Relaxed surfaces of MoZn3N4 (P-43m)

Miller indices refer to the conventional cell with roughly a = 4.6 Å. A slab's termination, or an adsorbate's site, needn't be the most stable one. Unless it was free, the lattice is the bulk crystal's, which may come from another functional.

A (100) slab (2 Mo, 8 N and 6 Zn atoms), relaxed in RPBE:
16
Lattice="4.669 0 0 0 4.669 0 0 0 23.9179" pbc="T T F"
Zn 2.334 0 7.883
N 3.651 1.129 8.524
N 1.018 3.54 8.524
Mo 0 0 9.628
Zn 2.334 2.334 9.621
N 1.1 1.096 10.717
N 3.569 3.573 10.717
Zn 2.334 0 11.966
Zn 0 2.334 11.952
N 3.573 1.1 13.201
N 1.096 3.569 13.201
Mo 0 0 14.29
Zn 2.334 2.334 14.297
N 1.129 1.018 15.394
N 3.54 3.651 15.394
Zn 0 2.334 16.035

A (100) slab with H added as an adsorbate (1 H, 4 Mo, 16 N and 12 Zn atoms), relaxed in RPBE with the first 22 atoms held:
33
Lattice="4.669 4.669 0 -4.669 4.669 0 0 0 23.9179" pbc="T T F"
Zn -2.334 4.669 6.633
Zn 2.334 4.669 6.633
N -1.018 1.129 7.274
N 1.018 3.54 7.274
N -1.018 5.798 7.274
N 1.018 8.209 7.274
Mo 0 0 8.378
Zn -2.334 2.334 8.371
Zn 2.334 2.334 8.371
Mo 0 4.669 8.378
N -1.1 3.573 9.467
N 3.569 3.573 9.467
N -3.569 5.765 9.467
N 1.1 5.765 9.467
Zn 0 2.334 10.702
Zn -2.334 4.669 10.716
Zn 2.334 4.669 10.716
Zn 0 7.003 10.702
N -1.096 1.1 11.951
N 1.096 3.569 11.951
N -1.096 5.769 11.951
N 1.096 8.238 11.951
Mo 0.007 0.017 13.01
Zn 2.361 2.381 13.005
Mo -0.016 4.658 13.051
Zn 2.309 6.977 13.097
N -1.141 3.615 14.142
N 3.635 3.641 14.08
N 1.083 5.69 14.141
N -3.507 5.817 14.243
H -2.89 5.231 14.819
Zn 0.019 6.999 15.015
Zn 0.007 2.439 15.106

A (100) slab with H added as an adsorbate (1 H, 4 Mo, 16 N and 12 Zn atoms, net moment 0.8 μB), relaxed in RPBE with the first 22 atoms held:
33
Lattice="4.669 4.669 0 -4.669 4.669 0 0 0 23.9179" pbc="T T F"
Zn -2.334 4.669 6.633
Zn 2.334 4.669 6.633
N -1.018 1.129 7.274
N 1.018 3.54 7.274
N -1.018 5.798 7.274
N 1.018 8.209 7.274
Mo 0 0 8.378
Zn -2.334 2.334 8.371
Zn 2.334 2.334 8.371
Mo 0 4.669 8.378
N -1.1 3.573 9.467
N 3.569 3.573 9.467
N -3.569 5.765 9.467
N 1.1 5.765 9.467
Zn 0 2.334 10.702
Zn -2.334 4.669 10.716
Zn 2.334 4.669 10.716
Zn 0 7.003 10.702
N -1.096 1.1 11.951
N 1.096 3.569 11.951
N -1.096 5.769 11.951
N 1.096 8.238 11.951
Mo -0.006 0.016 13.057
Zn 2.328 2.344 13.076
Mo 0.006 4.654 13.058
Zn 2.342 6.994 13.074
N 0.991 1.171 14.06
N -0.993 3.501 14.063
N 3.552 3.643 14.172
N 1.12 5.692 14.17
Zn 0.008 7.007 14.863
Zn 0.004 2.339 15.385
H 0.015 2.339 16.925
